Relaxed crystal structures

TlBiO2Br (P4/mmm), relaxed in r2SCAN+rVV10:
{"group": "P4/mmm", "cell": {"a": 3.874, "c": 13.18}, "sites": [["Tl", "1a", 0, 0, 0], ["Tl", "1d", 0.5, 0.5, 0.5], ["Bi", "2h", 0.5, 0.5, 0.1883], ["O", "4i", 0, 0.5, 0.1052], ["Br", "2g", 0, 0, 0.3487]]}

PbBi2O4Br2 (I4/mmm), relaxed in r2SCAN+rVV10:
{"group": "I4/mmm", "cell": {"a": 3.834, "c": 22.186}, "sites": [["Pb", "2a", 0, 0, 0], ["Bi", "4e", 0, 0, 0.3832], ["O", "8g", 0, 0.5, 0.0592], ["Br", "4e", 0, 0, 0.1895]]}

PbBi2O4Br2 (Ccce), relaxed in r2SCAN+rVV10:
{"group": "Ccce", "origin": 2, "cell": {"a": 5.445, "b": 22.168, "c": 5.445}, "sites": [["Pb", "4a", 0, 0.25, 0.25], ["Bi", "8f", 0, 0.6333, 0.25], ["O", "16i", 0.2252, 0.1903, 0.0248], ["Br", "8f", 0, 0.0601, 0.25]]}

Bi3O4Br2 (Cmmm), relaxed in r2SCAN+rVV10:
{"group": "Cmmm", "cell": {"a": 5.515, "b": 21.747, "c": 5.515}, "sites": [["Bi", "2a", 0, 0, 0], ["Bi", "2c", 0.5, 0, 0.5], ["Bi", "4i", 0, 0.3816, 0], ["Bi", "4j", 0, 0.1181, 0.5], ["O", "16r", 0.2385, 0.0608, 0.2385], ["Br", "4i", 0, 0.1925, 0], ["Br", "4j", 0, 0.3118, 0.5]]}

Bi3O4Br2 (Cmmm), no spin, relaxed in r2SCAN+rVV10:
{"group": "Cmmm", "cell": {"a": 5.515, "b": 21.747, "c": 5.515}, "sites": [["Bi", "2a", 0, 0, 0], ["Bi", "2c", 0.5, 0, 0.5], ["Bi", "4i", 0, 0.3816, 0], ["Bi", "4j", 0, 0.1181, 0.5], ["O", "16r", 0.2385, 0.0608, 0.2385], ["Br", "4i", 0, 0.1925, 0], ["Br", "4j", 0, 0.3118, 0.5]]}

PbBi2O4Br2 (C2/c), relaxed in r2SCAN+rVV10:
{"group": "C2/c", "cell": {"a": 5.517, "b": 22.215, "c": 5.516, "beta": 90.01}, "sites": [["Bi", "4e", 0, 0.25, 0.25], ["Pb", "4e", 0, 0.6205, 0.25], ["Bi", "4e", 0, 0.8646, 0.25], ["O", "8f", 0.2013, 0.1921, 0.0338], ["O", "8f", 0.2159, 0.3079, 0.4513], ["Br", "4e", 0, 0.0584, 0.25], ["Br", "4e", 0, 0.4418, 0.25]]}

PbBi2O4Br2 (Cmce), relaxed in r2SCAN+rVV10:
{"group": "Cmce", "cell": {"a": 23.818, "b": 5.589, "c": 5.589}, "sites": [["Pb", "4a", 0, 0, 0], ["Bi", "8d", 0.3017, 0, 0], ["O", "8f", 0, 0.3307, 0.1693], ["O", "8e", 0.25, 0.25, 0.25], ["Br", "8d", 0.1343, 0, 0]]}
